Relaxed structures: Fm-3m Au(111) on P-3m1 CaMg2As2(0001)

9 cells of Au(111) on 4 of CaMg2As2(0001), with [1-10] along [11-20]; the film is strained by −0.6% and −0.6% in the plane and +0.9% along its normal. The learned potential PET-MAD placed the film on the substrate, for up to three pairs of terminations. DFT then relaxed up to 6 Å on each side of the interface, with the rest of the substrate held and the rest of the film rigid, and the same atoms of each slab alone.

The interface (As24Au45Ca12Mg24), relaxed in r2SCAN+rVV10:
105
Lattice="8.6709 0 0 -4.3354 7.5092 0 0 0 44.8" pbc="T T F"
Mg 2.165 1.256 6.844
Mg 6.5 1.256 6.844
Mg -0.003 5.011 6.844
Mg 4.333 5.011 6.844
As -0.002 2.506 7.463
As 4.334 2.506 7.463
As -2.17 6.261 7.463
As 2.166 6.261 7.463
Ca 0.004 0.004 9.297
Ca 4.339 0.004 9.297
Ca -2.164 3.759 9.297
Ca 2.171 3.759 9.297
As 2.168 1.251 11.045
As 6.503 1.251 11.045
As 0 5.006 11.045
As 4.336 5.006 11.045
Mg 0 2.503 11.863
Mg 4.335 2.503 11.863
Mg -2.168 6.258 11.863
Mg 2.168 6.258 11.863
Mg 2.168 1.252 13.765
Mg 6.503 1.252 13.765
Mg 0 5.006 13.765
Mg 4.335 5.006 13.765
As 0 2.503 14.584
As 4.335 2.503 14.584
As -2.168 6.258 14.584
As 2.168 6.258 14.584
Ca 0 0 16.364
Ca 4.335 0 16.364
Ca -2.168 3.755 16.364
Ca 2.168 3.755 16.364
As 2.168 1.252 18.144
As 6.503 1.252 18.144
As 0 5.006 18.144
As 4.335 5.006 18.144
Mg 0 2.503 18.962
Mg 4.335 2.503 18.962
Mg -2.168 6.258 18.962
Mg 2.168 6.258 18.962
Mg 2.168 1.252 20.865
Mg 6.503 1.252 20.865
Mg 0 5.006 20.865
Mg 4.335 5.006 20.865
As 0.003 2.506 21.672
As 4.33 2.506 21.674
As -2.169 6.258 21.697
As 2.167 6.254 21.672
Ca 4.349 0.004 23.442
Ca 8.66 0.007 23.442
Ca 6.507 3.741 23.442
Ca 2.169 3.754 23.44
As 6.504 1.252 25.075
As 2.165 1.255 25.203
As 0.003 5.005 25.183
As 4.332 5.008 25.202
Mg -0.041 2.486 25.976
Mg 4.378 2.48 25.969
Mg 2.163 6.303 25.975
Mg -2.164 6.256 26.133
Au 2.164 1.999 27.817
Au 0.643 4.639 27.808
Au 3.691 4.642 27.817
Au -2.154 4.566 28.421
Au -3.615 7.098 28.43
Au -0.691 7.099 28.42
Au -0.727 2.084 28.492
Au 5.064 2.088 28.486
Au 2.172 7.105 28.49
Au 2.16 3.764 30.049
Au 0.737 1.311 30.771
Au 3.535 1.319 30.758
Au 6.472 1.274 30.834
Au -0.679 3.791 30.766
Au 4.965 3.795 30.758
Au 0.718 6.209 30.765
Au 3.573 6.223 30.77
Au -2.189 6.276 30.764
Au 2.091 0.466 33.107
Au 4.981 0.466 33.107
Au 7.872 0.466 33.107
Au 0.646 2.969 33.107
Au 3.536 2.969 33.107
Au 6.427 2.969 33.107
Au -0.799 5.472 33.107
Au 2.091 5.472 33.107
Au 4.981 5.472 33.107
Au -0.799 2.13 35.501
Au 2.091 2.13 35.501
Au 4.982 2.13 35.501
Au -2.244 4.633 35.501
Au 0.646 4.633 35.501
Au 3.537 4.633 35.501
Au -3.689 7.136 35.501
Au -0.799 7.136 35.501
Au 2.091 7.136 35.501
Au 0.647 1.297 37.954
Au 3.538 1.297 37.954
Au 6.428 1.297 37.954
Au -0.798 3.8 37.954
Au 2.093 3.8 37.954
Au 4.983 3.8 37.954
Au -2.243 6.303 37.954
Au 0.648 6.303 37.954
Au 3.538 6.303 37.954

The strained slab of Fm-3m Au(111) alone (Au45), relaxed in r2SCAN+rVV10:
45
Lattice="8.6709 0 0 -4.3354 7.5092 0 0 0 23.04" pbc="T T F"
Au -0.685 2.072 6.736
Au 2.205 2.072 6.736
Au 5.096 2.072 6.736
Au -2.13 4.575 6.736
Au 0.76 4.575 6.736
Au 3.65 4.575 6.736
Au -3.575 7.078 6.736
Au -0.685 7.078 6.736
Au 2.205 7.078 6.736
Au 0.746 1.239 9.147
Au 3.637 1.24 9.147
Au 6.527 1.24 9.147
Au -0.699 3.743 9.147
Au 2.191 3.743 9.147
Au 5.082 3.743 9.147
Au -2.143 6.246 9.147
Au 0.747 6.246 9.147
Au 3.637 6.246 9.147
Au 2.151 0.423 11.525
Au 5.042 0.423 11.525
Au 7.932 0.423 11.525
Au 0.706 2.926 11.525
Au 3.596 2.926 11.525
Au 6.487 2.926 11.525
Au -0.739 5.429 11.525
Au 2.151 5.429 11.525
Au 5.042 5.429 11.525
Au -0.739 2.088 13.918
Au 2.152 2.088 13.918
Au 5.042 2.088 13.918
Au -2.184 4.591 13.918
Au 0.706 4.591 13.918
Au 3.597 4.591 13.918
Au -3.629 7.094 13.918
Au -0.739 7.094 13.918
Au 2.152 7.094 13.918
Au 0.708 1.255 16.372
Au 3.598 1.255 16.372
Au 6.488 1.255 16.372
Au -0.737 3.758 16.372
Au 2.153 3.758 16.372
Au 5.043 3.758 16.372
Au -2.183 6.261 16.372
Au 0.708 6.261 16.372
Au 3.598 6.261 16.372
